Relaxed structures from a DFT study of Ag on Rh's site at the 1/2⟨110⟩ 60° dislocation in Rh (Fm-3m)

They can include metastable forms and reference structures, such as a clean host or a free molecule. Learned potentials proposed many of the starting structures, and made any amorphous part.

The defect in the dipole's cell (AgRh629), relaxed in PBEsol with the first 429 atoms held:
630
Lattice="40.6923 0 -0.6684 1.2043 26.2167 0.6924 0 0 8.0214" pbc="T T T"
Rh 19.523 1.009 -0.283
Rh 21.156 3.115 -0.21
Rh 19.806 7.525 -0.113
Rh 23.121 18.385 0.141
Rh 27.5 18.365 0.097
Rh 2.021 7.829 0.24
Rh 25.531 20.588 0.215
Rh 30.449 20.615 0.274
Rh 27.092 22.721 0.34
Rh 22.22 22.829 0.285
Rh 23.88 24.935 0.37
Rh 31.973 22.773 0.484
Rh 35.343 20.712 0.672
Rh 36.815 22.917 0.705
Rh 2.701 1.299 0.774
Rh 40.088 20.876 0.786
Rh 41.566 23.092 0.764
Rh 7.524 1.367 0.937
Rh 4.237 3.482 0.891
Rh 40.325 14.306 0.942
Rh 38.699 18.637 0.91
Rh 17.13 1.117 1.041
Rh 12.33 1.321 1.006
Rh 9.119 3.534 1.036
Rh 37.264 16.377 1.008
Rh 21.91 0.917 1.071
Rh 18.78 3.206 1.115
Rh 13.991 3.427 1.091
Rh 5.761 5.64 1.101
Rh 34.191 18.426 1.138
Rh 20.435 5.313 1.179
Rh 15.682 5.508 1.171
Rh 10.679 5.668 1.161
Rh 17.535 7.624 1.223
Rh 13.092 7.872 1.235
Rh 8.712 7.89 1.279
Rh 19.139 9.757 1.275
Rh 14.644 9.988 1.295
Rh 10.167 10.113 1.344
Rh 20.701 11.896 1.32
Rh 16.198 12.118 1.341
Rh 4.257 7.856 1.431
Rh 5.706 10.07 1.444
Rh 7.198 12.293 1.428
Rh 11.697 12.292 1.371
Rh 22.263 14.033 1.359
Rh 17.765 14.255 1.383
Rh 13.247 14.443 1.402
Rh 8.709 14.504 1.432
Rh 23.808 16.174 1.398
Rh 19.325 16.389 1.43
Rh 14.805 16.59 1.442
Rh 29.72 18.397 1.384
Rh 2.382 25.305 1.436
Rh 2.685 12.212 1.54
Rh 4.172 14.444 1.496
Rh 1.112 16.556 1.548
Rh 5.676 16.668 1.478
Rh 10.244 16.691 1.451
Rh 25.307 18.332 1.461
Rh 20.916 18.511 1.486
Rh 16.405 18.732 1.489
Rh 2.59 18.792 1.498
Rh 7.199 18.879 1.478
Rh 11.812 18.861 1.483
Rh 22.987 20.644 1.546
Rh 18.137 20.854 1.539
Rh 4.077 21.012 1.474
Rh 13.427 21.012 1.526
Rh 8.749 21.069 1.501
Rh 5.6 23.218 1.488
Rh 7.151 25.407 1.544
Rh 1.209 9.975 1.613
Rh 28.017 20.592 1.568
Rh 24.642 22.739 1.644
Rh 19.818 22.943 1.608
Rh 15.054 23.141 1.586
Rh 10.326 23.24 1.551
Rh 11.919 25.398 1.622
Rh 32.883 20.661 1.745
Rh 29.538 22.744 1.726
Rh 26.279 24.889 1.735
Rh 21.478 25.03 1.687
Rh 16.687 25.248 1.658
Rh 34.413 22.821 1.972
Rh 0.304 1.219 2.051
Rh 1.797 3.434 2.077
Rh 37.731 20.793 2.1
Rh 39.194 23.009 2.075
Rh 40.692 25.222 2.07
Rh 5.11 1.342 2.204
Rh 40.986 18.722 2.196
Rh 9.931 1.367 2.315
Rh 6.673 3.512 2.323
Rh 3.327 5.594 2.303
Rh 41.111 12.137 2.288
Rh 39.531 16.474 2.272
Rh 36.434 18.532 2.334
Rh 19.523 1.009 2.391
Rh 14.732 1.227 2.363
Rh 16.392 3.313 2.441
Rh 11.568 3.517 2.406
Rh 21.156 3.115 2.464
Rh 18.073 5.403 2.511
Rh 13.223 5.612 2.504
Rh 8.193 5.663 2.482
Rh 19.806 7.525 2.561
Rh 15.296 7.746 2.563
Rh 10.905 7.923 2.589
Rh 16.886 9.868 2.619
Rh 31.955 18.4 2.62
Rh 6.492 7.859 2.666
Rh 7.936 10.096 2.723
Rh 12.404 10.082 2.652
Rh 18.446 12.002 2.666
Rh 13.949 12.223 2.691
Rh 9.446 12.31 2.731
Rh 20.013 14.139 2.709
Rh 15.511 14.36 2.73
Rh 4.946 12.263 2.812
Rh 6.442 14.485 2.795
Rh 10.978 14.492 2.751
Rh 21.568 16.268 2.755
Rh 17.072 16.499 2.775
Rh 3.393 16.621 2.843
Rh 7.96 16.694 2.798
Rh 12.528 16.655 2.783
Rh 23.121 18.385 2.815
Rh 27.5 18.365 2.771
Rh 18.676 18.633 2.826
Rh 4.893 18.845 2.82
Rh 14.114 18.809 2.823
Rh 9.506 18.885 2.816
Rh 1.739 20.95 2.801
Rh 6.413 21.054 2.822
Rh 3.238 23.165 2.794
Rh 4.764 25.371 2.82
Rh 2.021 7.829 2.913
Rh 3.464 10.04 2.855
Rh 1.901 14.385 2.884
Rh 25.531 20.588 2.889
Rh 30.449 20.615 2.948
Rh 20.527 20.749 2.879
Rh 15.775 20.943 2.871
Rh 11.086 21.055 2.852
Rh 17.43 23.051 2.935
Rh 7.963 23.243 2.859
Rh 12.687 23.206 2.908
Rh 9.538 25.418 2.928
Rh 27.092 22.721 3.014
Rh 22.22 22.829 2.959
Rh 23.88 24.935 3.044
Rh 19.08 25.14 3.009
Rh 14.3 25.339 2.979
Rh 31.973 22.773 3.157
Rh 35.343 20.712 3.346
Rh 2.701 1.299 3.447
Rh 36.815 22.917 3.379
Rh 41.566 23.092 3.438
Rh 40.088 20.876 3.459
Rh 7.524 1.367 3.611
Rh 4.237 3.482 3.565
Rh 40.325 14.306 3.616
Rh 38.699 18.637 3.584
Rh 21.91 0.917 3.744
Rh 17.13 1.117 3.714
Rh 12.33 1.321 3.679
Rh 9.119 3.534 3.71
Rh 37.264 16.377 3.682
Rh 18.78 3.206 3.788
Rh 13.991 3.427 3.765
Rh 15.682 5.508 3.845
Rh 5.761 5.64 3.775
Rh 10.679 5.668 3.835
Rh 34.191 18.426 3.811
Rh 20.435 5.313 3.852
Rh 17.535 7.624 3.897
Rh 13.092 7.872 3.909
Rh 19.139 9.757 3.949
Rh 8.712 7.89 3.953
Rh 14.644 9.988 3.969
Rh 10.167 10.113 4.018
Rh 20.7 11.896 3.994
Rh 16.198 12.118 4.015
Rh 11.697 12.292 4.044
Rh 22.263 14.033 4.033
Rh 4.257 7.856 4.105
Rh 5.706 10.07 4.117
Rh 7.198 12.293 4.102
Rh 17.765 14.255 4.057
Rh 13.247 14.443 4.076
Rh 8.709 14.504 4.106
Rh 23.808 16.174 4.072
Rh 19.325 16.389 4.104
Rh 14.805 16.59 4.116
Rh 10.244 16.691 4.125
Rh 25.307 18.332 4.135
Rh 29.72 18.397 4.058
Rh 4.077 21.012 4.148
Rh 2.382 25.305 4.11
Rh 2.685 12.212 4.213
Rh 4.172 14.444 4.17
Rh 1.112 16.556 4.222
Rh 5.676 16.668 4.152
Rh 20.916 18.511 4.16
Rh 16.405 18.732 4.162
Rh 2.59 18.792 4.172
Rh 7.199 18.879 4.152
Rh 11.812 18.861 4.156
Rh 22.987 20.644 4.22
Rh 28.017 20.592 4.242
Rh 18.137 20.854 4.213
Rh 13.427 21.012 4.2
Rh 8.749 21.069 4.175
Rh 5.6 23.218 4.161
Rh 10.326 23.24 4.225
Rh 7.151 25.407 4.217
Rh 1.209 9.975 4.286
Rh 24.642 22.739 4.318
Rh 19.818 22.943 4.282
Rh 15.054 23.141 4.26
Rh 16.687 25.248 4.332
Rh 11.919 25.398 4.295
Rh 32.883 20.661 4.419
Rh 29.538 22.744 4.4
Rh 26.279 24.889 4.408
Rh 21.478 25.03 4.36
Rh 34.413 22.821 4.646
Rh 0.304 1.219 4.725
Rh 39.194 23.009 4.749
Rh 40.692 25.222 4.744
Rh 1.797 3.434 4.751
Rh 37.731 20.793 4.774
Rh 5.11 1.342 4.877
Rh 39.531 16.474 4.946
Rh 40.986 18.722 4.87
Rh 14.732 1.227 5.036
Rh 9.931 1.367 4.989
Rh 6.672 3.512 4.996
Rh 3.327 5.594 4.977
Rh 41.111 12.137 4.962
Rh 36.434 18.532 5.008
Rh 19.523 1.009 5.065
Rh 21.156 3.115 5.138
Rh 16.392 3.313 5.115
Rh 11.568 3.517 5.079
Rh 18.073 5.403 5.184
Rh 13.223 5.612 5.177
Rh 8.193 5.663 5.156
Rh 19.806 7.525 5.234
Rh 15.296 7.746 5.237
Rh 6.492 7.859 5.34
Rh 10.905 7.923 5.263
Rh 16.886 9.868 5.293
Rh 12.404 10.082 5.325
Rh 18.446 12.002 5.34
Rh 31.955 18.4 5.294
Rh 7.936 10.096 5.397
Rh 13.949 12.223 5.365
Rh 9.446 12.31 5.404
Rh 20.013 14.139 5.382
Rh 15.511 14.36 5.403
Rh 10.978 14.492 5.425
Rh 21.568 16.268 5.429
Rh 17.072 16.499 5.448
Rh 27.5 18.365 5.445
Rh 3.464 10.04 5.529
Rh 4.946 12.263 5.486
Rh 6.442 14.485 5.469
Rh 3.393 16.621 5.517
Rh 7.96 16.694 5.472
Rh 12.528 16.655 5.456
Rh 23.121 18.385 5.488
Rh 18.676 18.633 5.5
Rh 4.893 18.845 5.494
Rh 14.114 18.809 5.497
Rh 9.506 18.885 5.49
Rh 1.739 20.95 5.475
Rh 15.775 20.943 5.544
Rh 6.413 21.054 5.496
Rh 11.086 21.055 5.526
Rh 3.238 23.165 5.468
Rh 7.963 23.243 5.533
Rh 4.764 25.371 5.494
Rh 2.021 7.829 5.587
Rh 1.901 14.385 5.557
Rh 25.531 20.588 5.563
Rh 30.449 20.615 5.622
Rh 20.527 20.749 5.552
Rh 22.22 22.829 5.633
Rh 17.43 23.051 5.608
Rh 12.687 23.206 5.582
Rh 9.538 25.418 5.602
Rh 27.091 22.721 5.688
Rh 23.88 24.935 5.718
Rh 19.08 25.14 5.682
Rh 14.3 25.339 5.653
Rh 31.973 22.773 5.831
Rh 35.343 20.712 6.02
Rh 2.701 1.299 6.121
Rh 40.088 20.876 6.133
Rh 36.815 22.917 6.052
Rh 41.566 23.092 6.112
Rh 4.237 3.482 6.239
Rh 7.524 1.367 6.284
Rh 40.325 14.306 6.29
Rh 38.699 18.637 6.258
Rh 21.91 0.917 6.418
Rh 17.13 1.117 6.388
Rh 12.33 1.321 6.353
Rh 13.991 3.427 6.438
Rh 9.119 3.534 6.383
Rh 5.761 5.64 6.449
Rh 37.264 16.377 6.356
Rh 18.78 3.206 6.462
Rh 20.435 5.313 6.526
Rh 15.682 5.508 6.518
Rh 10.679 5.668 6.509
Rh 34.191 18.426 6.485
Rh 17.535 7.624 6.571
Rh 8.712 7.89 6.627
Rh 13.092 7.872 6.583
Rh 19.139 9.757 6.622
Rh 14.644 9.988 6.643
Rh 10.167 10.113 6.691
Rh 20.701 11.896 6.667
Rh 16.198 12.118 6.689
Rh 11.697 12.292 6.718
Rh 22.263 14.033 6.706
Rh 17.765 14.255 6.731
Rh 23.808 16.174 6.746
Rh 29.72 18.397 6.731
Rh 4.257 7.856 6.778
Rh 5.706 10.071 6.791
Rh 7.198 12.293 6.775
Rh 4.172 14.444 6.843
Rh 13.247 14.443 6.75
Rh 8.709 14.504 6.78
Rh 19.325 16.389 6.778
Rh 14.805 16.59 6.79
Rh 5.676 16.668 6.826
Rh 10.244 16.691 6.799
Rh 25.307 18.332 6.808
Rh 20.916 18.511 6.834
Rh 16.405 18.732 6.836
Rh 2.59 18.792 6.846
Rh 7.199 18.879 6.826
Rh 11.812 18.861 6.83
Rh 4.077 21.012 6.821
Rh 8.749 21.069 6.848
Rh 5.6 23.218 6.835
Rh 2.382 25.305 6.784
Rh 2.685 12.212 6.887
Rh 1.112 16.556 6.895
Rh 22.987 20.644 6.893
Rh 28.017 20.592 6.915
Rh 18.137 20.854 6.886
Rh 13.427 21.012 6.874
Rh 15.054 23.141 6.934
Rh 10.326 23.24 6.898
Rh 7.151 25.407 6.891
Rh 1.209 9.975 6.96
Rh 24.642 22.739 6.991
Rh 19.818 22.943 6.956
Rh 21.478 25.03 7.035
Rh 16.687 25.248 7.006
Rh 11.919 25.398 6.969
Rh 32.883 20.661 7.092
Rh 29.538 22.743 7.074
Rh 26.279 24.889 7.082
Rh 34.413 22.821 7.319
Rh 0.304 1.219 7.398
Rh 1.797 3.434 7.424
Rh 37.731 20.793 7.447
Rh 39.194 23.009 7.422
Rh 40.692 25.222 7.417
Rh 40.986 18.722 7.544
Rh 5.11 1.342 7.551
Rh 41.111 12.137 7.635
Rh 39.531 16.474 7.62
Rh 14.732 1.227 7.71
Rh 9.931 1.367 7.662
Rh 6.672 3.512 7.67
Rh 3.327 5.594 7.651
Rh 36.434 18.532 7.681
Rh 16.392 3.313 7.788
Rh 11.568 3.517 7.753
Rh 8.193 5.663 7.829
Rh 18.073 5.403 7.858
Rh 13.223 5.612 7.851
Rh 15.296 7.746 7.911
Rh 10.905 7.924 7.936
Rh 6.492 7.859 8.014
Rh 16.886 9.868 7.967
Rh 12.404 10.082 7.999
Rh 18.446 12.002 8.014
Rh 13.949 12.223 8.038
Rh 31.955 18.4 7.967
Rh 7.936 10.096 8.07
Rh 9.446 12.31 8.078
Rh 20.013 14.139 8.057
Rh 15.511 14.36 8.078
Rh 6.442 14.485 8.143
Rh 10.978 14.492 8.1
Rh 21.568 16.268 8.102
Rh 17.072 16.499 8.123
Rh 7.96 16.694 8.146
Rh 12.528 16.655 8.131
Rh 1.739 20.95 8.149
Rh 3.238 23.165 8.142
Rh 3.464 10.04 8.202
Rh 4.946 12.263 8.16
Rh 1.901 14.385 8.232
Rh 3.393 16.621 8.191
Rh 18.676 18.633 8.174
Rh 4.893 18.845 8.168
Rh 14.114 18.809 8.171
Rh 9.506 18.885 8.164
Rh 20.527 20.749 8.227
Rh 15.775 20.943 8.219
Rh 6.413 21.054 8.171
Rh 11.086 21.055 8.2
Rh 7.963 23.243 8.207
Rh 4.764 25.371 8.168
Rh 17.43 23.051 8.283
Rh 12.687 23.206 8.256
Rh 14.3 25.339 8.327
Rh 9.538 25.418 8.276
Rh 19.08 25.14 8.357
Rh 39.641 9.878 -0.3
Rh 29.057 0.844 -0.17
Rh 24.29 0.857 -0.246
Rh 25.88 3.013 -0.177
Rh 22.781 5.244 -0.151
Rh 38.209 7.617 -0.203
Rh 35.104 9.702 -0.174
Rh 36.582 11.951 -0.235
Rh 33.527 14.047 -0.164
Rh 33.831 0.944 -0.061
Rh 30.609 3.03 -0.113
Rh 35.34 3.161 -0.056
Rh 27.454 5.183 -0.126
Rh 32.146 5.208 -0.114
Rh 36.819 5.377 -0.077
Rh 24.393 7.395 -0.107
Rh 28.976 7.374 -0.119
Rh 33.654 7.466 -0.14
Rh 25.965 9.566 -0.074
Rh 30.527 9.623 -0.117
Rh 21.405 9.667 -0.066
Rh 27.5 11.752 -0.055
Rh 32.039 11.82 -0.122
Rh 29.013 13.968 -0.051
Rh 38.601 1.123 0.007
Rh 40.09 3.337 0.003
Rh 22.963 11.813 -0.026
Rh 24.514 13.965 0.006
Rh 26.045 16.142 0.033
Rh 28.684 24.888 0.439
Rh 33.509 24.954 0.602
Rh 0.869 5.543 0.702
Rh 38.303 25.13 0.701
Rh 40.471 7.722 1.048
Rh 38.847 12.044 1.031
Rh 26.675 0.84 1.122
Rh 23.521 3.049 1.141
Rh 37.377 9.781 1.109
Rh 35.791 14.114 1.095
Rh 31.447 0.881 1.229
Rh 28.24 3.005 1.189
Rh 25.12 5.2 1.197
Rh 29.769 5.164 1.227
Rh 34.466 5.308 1.248
Rh 22.095 7.448 1.226
Rh 26.697 7.369 1.234
Ag 31.314 7.406 1.231
Rh 35.925 7.534 1.186
Rh 32.838 9.671 1.205
Rh 34.314 11.877 1.165
Rh 31.266 13.996 1.238
Rh 32.747 16.217 1.196
Rh 36.212 1.032 1.311
Rh 32.974 3.082 1.255
Rh 37.711 3.245 1.306
Rh 39.174 5.462 1.281
Rh 23.682 9.601 1.267
Rh 28.257 9.556 1.251
Rh 25.232 11.765 1.299
Rh 29.768 11.779 1.255
Rh 26.764 13.946 1.32
Rh 28.275 16.161 1.327
Rh 31.1 24.912 1.845
Rh 35.907 25.034 1.999
Rh 24.29 0.857 2.427
Rh 39.641 9.878 2.374
Rh 36.582 11.95 2.44
Rh 38.059 14.212 2.351
Rh 35.003 16.28 2.437
Rh 29.058 0.844 2.506
Rh 25.88 3.013 2.499
Rh 22.782 5.244 2.524
Rh 27.454 5.183 2.55
Rh 38.209 7.618 2.472
Rh 35.105 9.701 2.502
Rh 33.527 14.046 2.512
Rh 33.831 0.944 2.614
Rh 30.61 3.031 2.562
Rh 35.34 3.161 2.617
Rh 32.147 5.208 2.595
Rh 36.819 5.377 2.596
Rh 24.393 7.395 2.567
Rh 28.975 7.375 2.591
Rh 33.654 7.465 2.567
Rh 25.965 9.566 2.598
Rh 30.524 9.623 2.589
Rh 21.405 9.667 2.607
Rh 22.963 11.813 2.648
Rh 27.5 11.752 2.617
Rh 32.039 11.819 2.555
Rh 29.012 13.967 2.623
Rh 30.506 16.187 2.607
Rh 38.601 1.123 2.68
Rh 40.089 3.337 2.677
Rh 24.514 13.965 2.68
Rh 26.045 16.142 2.706
Rh 28.684 24.887 3.112
Rh 33.509 24.954 3.276
Rh 0.869 5.543 3.376
Rh 38.303 25.13 3.375
Rh 40.472 7.722 3.722
Rh 38.847 12.044 3.705
Rh 26.672 0.836 3.795
Rh 23.521 3.049 3.815
Rh 37.378 9.783 3.783
Rh 34.311 11.872 3.84
Rh 35.794 14.118 3.769
Rh 31.446 0.88 3.903
Rh 28.246 3.011 3.864
Rh 32.977 3.083 3.93
Rh 25.119 5.199 3.871
Rh 29.8 5.204 3.895
Rh 34.477 5.302 3.924
Rh 22.095 7.448 3.901
Rh 26.696 7.371 3.909
Rh 31.316 7.41 3.935
Rh 35.926 7.533 3.86
Rh 23.681 9.601 3.941
Rh 28.247 9.564 3.928
Rh 32.816 9.63 3.874
Rh 29.766 11.779 3.931
Rh 31.267 13.997 3.912
Rh 32.747 16.216 3.869
Rh 36.213 1.031 3.985
Rh 37.711 3.245 3.98
Rh 39.176 5.462 3.955
Rh 25.232 11.764 3.972
Rh 26.764 13.947 3.994
Rh 28.274 16.161 4.002
Rh 31.099 24.912 4.519
Rh 35.907 25.033 4.673
Rh 39.642 9.877 5.048
Rh 38.059 14.212 5.025
Rh 24.29 0.858 5.101
Rh 38.2 7.618 5.147
Rh 36.58 11.949 5.114
Rh 35.003 16.28 5.112
Rh 29.058 0.847 5.179
Rh 25.884 3.015 5.172
Rh 30.609 3.035 5.235
Rh 22.781 5.245 5.197
Rh 27.46 5.185 5.223
Rh 24.403 7.395 5.241
Rh 29.006 7.378 5.246
Rh 33.626 7.461 5.224
Rh 30.531 9.591 5.246
Rh 35.1 9.701 5.175
Rh 32.04 11.813 5.227
Rh 33.527 14.043 5.184
Rh 33.826 0.954 5.287
Rh 35.344 3.159 5.291
Rh 32.138 5.239 5.251
Rh 36.822 5.375 5.27
Rh 25.962 9.568 5.273
Rh 21.406 9.667 5.281
Rh 22.963 11.813 5.321
Rh 27.497 11.754 5.292
Rh 29.015 13.957 5.295
Rh 30.505 16.186 5.281
Rh 38.601 1.123 5.354
Rh 40.089 3.337 5.351
Rh 24.514 13.965 5.353
Rh 26.044 16.142 5.38
Rh 28.685 24.888 5.786
Rh 33.511 24.954 5.95
Rh 0.868 5.543 6.05
Rh 38.302 25.13 6.049
Rh 40.472 7.722 6.395
Rh 38.846 12.044 6.378
Rh 35.794 14.119 6.441
Rh 26.671 0.836 6.468
Rh 23.521 3.049 6.489
Rh 28.246 3.011 6.537
Rh 25.119 5.199 6.545
Rh 31.318 7.41 6.547
Rh 35.925 7.533 6.532
Rh 37.377 9.783 6.456
Rh 34.311 11.872 6.513
Rh 32.747 16.216 6.543
Rh 31.445 0.879 6.576
Rh 32.976 3.083 6.602
Rh 29.801 5.204 6.581
Rh 34.476 5.301 6.594
Rh 39.176 5.461 6.629
Rh 22.095 7.448 6.574
Rh 26.696 7.371 6.581
Rh 23.681 9.601 6.615
Rh 28.247 9.564 6.597
Rh 32.816 9.631 6.56
Rh 25.232 11.764 6.647
Rh 29.767 11.779 6.602
Rh 31.266 13.998 6.585
Rh 36.213 1.031 6.659
Rh 37.711 3.245 6.655
Rh 26.764 13.947 6.667
Rh 28.275 16.161 6.674
Rh 31.099 24.911 7.193
Rh 35.907 25.033 7.346
Rh 38.059 14.212 7.699
Rh 35.003 16.28 7.786
Rh 30.506 16.187 7.954

The host alone in the perfect supercell (Rh243), relaxed in PBEsol:
243
Lattice="20.8401 0 1.3369 11.5778 19.6482 1.3369 0 0 8.0214" pbc="T T T"
Rh 0 0 0
Rh 2.316 0 1.337
Rh 6.947 0 1.337
Rh 11.578 0 1.337
Rh 16.209 0 1.337
Rh 3.859 2.183 1.337
Rh 8.49 2.183 1.337
Rh 13.122 2.183 1.337
Rh 17.753 2.183 1.337
Rh 5.403 4.366 1.337
Rh 10.034 4.366 1.337
Rh 14.665 4.366 1.337
Rh 6.947 6.549 1.337
Rh 11.578 6.549 1.337
Rh 16.209 6.549 1.337
Rh 8.49 8.732 1.337
Rh 13.122 8.732 1.337
Rh 10.034 10.916 1.337
Rh 14.665 10.916 1.337
Rh 11.578 13.099 1.337
Rh 13.121 15.282 1.337
Rh 0 0 2.674
Rh 4.631 0 2.674
Rh 9.262 0 2.674
Rh 13.893 0 2.674
Rh 18.524 0 2.674
Rh 1.544 2.183 2.674
Rh 6.175 2.183 2.674
Rh 10.806 2.183 2.674
Rh 15.437 2.183 2.674
Rh 20.068 2.183 2.674
Rh 3.087 4.366 2.674
Rh 7.719 4.366 2.674
Rh 12.35 4.366 2.674
Rh 16.981 4.366 2.674
Rh 21.612 4.366 2.674
Rh 4.631 6.549 2.674
Rh 9.262 6.549 2.674
Rh 13.893 6.549 2.674
Rh 18.524 6.549 2.674
Rh 23.156 6.549 2.674
Rh 6.175 8.732 2.674
Rh 10.806 8.732 2.674
Rh 15.437 8.732 2.674
Rh 20.068 8.732 2.674
Rh 24.699 8.732 2.674
Rh 7.719 10.916 2.674
Rh 12.35 10.916 2.674
Rh 16.981 10.916 2.674
Rh 21.612 10.916 2.674
Rh 26.243 10.916 2.674
Rh 9.262 13.099 2.674
Rh 13.893 13.099 2.674
Rh 18.524 13.099 2.674
Rh 23.156 13.099 2.674
Rh 27.787 13.099 2.674
Rh 10.806 15.282 2.674
Rh 15.437 15.282 2.674
Rh 20.068 15.282 2.674
Rh 24.699 15.282 2.674
Rh 29.331 15.282 2.674
Rh 12.35 17.465 2.674
Rh 16.981 17.465 2.674
Rh 21.612 17.465 2.674
Rh 26.243 17.465 2.674
Rh 30.874 17.465 2.674
Rh 2.316 0 4.011
Rh 6.947 0 4.011
Rh 11.578 0 4.011
Rh 16.209 0 4.011
Rh 3.859 2.183 4.011
Rh 8.49 2.183 4.011
Rh 13.122 2.183 4.011
Rh 17.753 2.183 4.011
Rh 5.403 4.366 4.011
Rh 10.034 4.366 4.011
Rh 14.665 4.366 4.011
Rh 19.296 4.366 4.011
Rh 6.947 6.549 4.011
Rh 11.578 6.549 4.011
Rh 16.209 6.549 4.011
Rh 20.84 6.549 4.011
Rh 8.49 8.732 4.011
Rh 13.122 8.732 4.011
Rh 17.753 8.732 4.011
Rh 22.384 8.732 4.011
Rh 10.034 10.916 4.011
Rh 14.665 10.916 4.011
Rh 19.296 10.916 4.011
Rh 23.927 10.916 4.011
Rh 11.578 13.099 4.011
Rh 16.209 13.099 4.011
Rh 20.84 13.099 4.011
Rh 25.471 13.099 4.011
Rh 13.121 15.282 4.011
Rh 17.753 15.282 4.011
Rh 22.384 15.282 4.011
Rh 27.015 15.282 4.011
Rh 14.665 17.465 4.011
Rh 19.296 17.465 4.011
Rh 23.928 17.465 4.011
Rh 28.559 17.465 4.011
Rh 0 0 5.348
Rh 4.631 0 5.348
Rh 9.262 0 5.348
Rh 13.893 0 5.348
Rh 18.524 0 5.348
Rh 1.544 2.183 5.348
Rh 6.175 2.183 5.348
Rh 10.806 2.183 5.348
Rh 15.437 2.183 5.348
Rh 20.068 2.183 5.348
Rh 3.087 4.366 5.348
Rh 7.719 4.366 5.348
Rh 12.35 4.366 5.348
Rh 16.981 4.366 5.348
Rh 21.612 4.366 5.348
Rh 4.631 6.549 5.348
Rh 9.262 6.549 5.348
Rh 13.893 6.549 5.348
Rh 18.524 6.549 5.348
Rh 23.156 6.549 5.348
Rh 6.175 8.732 5.348
Rh 10.806 8.732 5.348
Rh 15.437 8.732 5.348
Rh 20.068 8.732 5.348
Rh 24.699 8.732 5.348
Rh 7.719 10.916 5.348
Rh 12.35 10.916 5.348
Rh 16.981 10.916 5.348
Rh 21.612 10.916 5.348
Rh 26.243 10.916 5.348
Rh 9.262 13.099 5.348
Rh 13.893 13.099 5.348
Rh 18.524 13.099 5.348
Rh 23.156 13.099 5.348
Rh 27.787 13.099 5.348
Rh 10.806 15.282 5.348
Rh 15.437 15.282 5.348
Rh 20.068 15.282 5.348
Rh 24.699 15.282 5.348
Rh 29.331 15.282 5.348
Rh 12.35 17.465 5.348
Rh 16.981 17.465 5.348
Rh 21.612 17.465 5.348
Rh 26.243 17.465 5.348
Rh 30.874 17.465 5.348
Rh 2.316 0 6.684
Rh 6.947 0 6.684
Rh 11.578 0 6.684
Rh 16.209 0 6.684
Rh 3.859 2.183 6.684
Rh 8.49 2.183 6.684
Rh 13.122 2.183 6.684
Rh 17.753 2.183 6.684
Rh 5.403 4.366 6.684
Rh 10.034 4.366 6.684
Rh 14.665 4.366 6.684
Rh 19.296 4.366 6.684
Rh 6.947 6.549 6.684
Rh 11.578 6.549 6.684
Rh 16.209 6.549 6.684
Rh 20.84 6.549 6.684
Rh 8.49 8.732 6.684
Rh 13.122 8.732 6.684
Rh 17.753 8.732 6.684
Rh 22.384 8.732 6.684
Rh 10.034 10.916 6.684
Rh 14.665 10.916 6.684
Rh 19.296 10.916 6.684
Rh 23.927 10.916 6.684
Rh 11.578 13.099 6.684
Rh 16.209 13.099 6.684
Rh 20.84 13.099 6.684
Rh 25.471 13.099 6.684
Rh 13.121 15.282 6.684
Rh 17.753 15.282 6.684
Rh 22.384 15.282 6.684
Rh 27.015 15.282 6.684
Rh 14.665 17.465 6.684
Rh 19.296 17.465 6.684
Rh 23.928 17.465 6.684
Rh 28.559 17.465 6.684
Rh 4.631 0 8.021
Rh 9.262 0 8.021
Rh 13.893 0 8.021
Rh 18.524 0 8.021
Rh 1.544 2.183 8.021
Rh 6.175 2.183 8.021
Rh 10.806 2.183 8.021
Rh 15.437 2.183 8.021
Rh 20.068 2.183 8.021
Rh 3.087 4.366 8.021
Rh 7.719 4.366 8.021
Rh 12.35 4.366 8.021
Rh 16.981 4.366 8.021
Rh 21.612 4.366 8.021
Rh 4.631 6.549 8.021
Rh 9.262 6.549 8.021
Rh 13.893 6.549 8.021
Rh 18.524 6.549 8.021
Rh 23.156 6.549 8.021
Rh 6.175 8.732 8.021
Rh 10.806 8.732 8.021
Rh 15.437 8.732 8.021
Rh 20.068 8.732 8.021
Rh 24.699 8.732 8.021
Rh 7.719 10.916 8.021
Rh 12.35 10.916 8.021
Rh 16.981 10.916 8.021
Rh 21.612 10.916 8.021
Rh 26.243 10.916 8.021
Rh 9.262 13.099 8.021
Rh 13.893 13.099 8.021
Rh 18.524 13.099 8.021
Rh 23.156 13.099 8.021
Rh 27.787 13.099 8.021
Rh 10.806 15.282 8.021
Rh 15.437 15.282 8.021
Rh 20.068 15.282 8.021
Rh 24.699 15.282 8.021
Rh 29.331 15.282 8.021
Rh 12.35 17.465 8.021
Rh 16.981 17.465 8.021
Rh 21.612 17.465 8.021
Rh 26.243 17.465 8.021
Rh 30.874 17.465 8.021
Rh 19.296 4.366 9.358
Rh 20.84 6.549 9.358
Rh 17.753 8.732 9.358
Rh 22.384 8.732 9.358
Rh 19.296 10.916 9.358
Rh 23.927 10.916 9.358
Rh 16.209 13.099 9.358
Rh 20.84 13.099 9.358
Rh 25.471 13.099 9.358
Rh 17.753 15.282 9.358
Rh 22.384 15.282 9.358
Rh 27.015 15.282 9.358
Rh 14.665 17.465 9.358
Rh 19.296 17.465 9.358
Rh 23.928 17.465 9.358
Rh 28.559 17.465 9.358
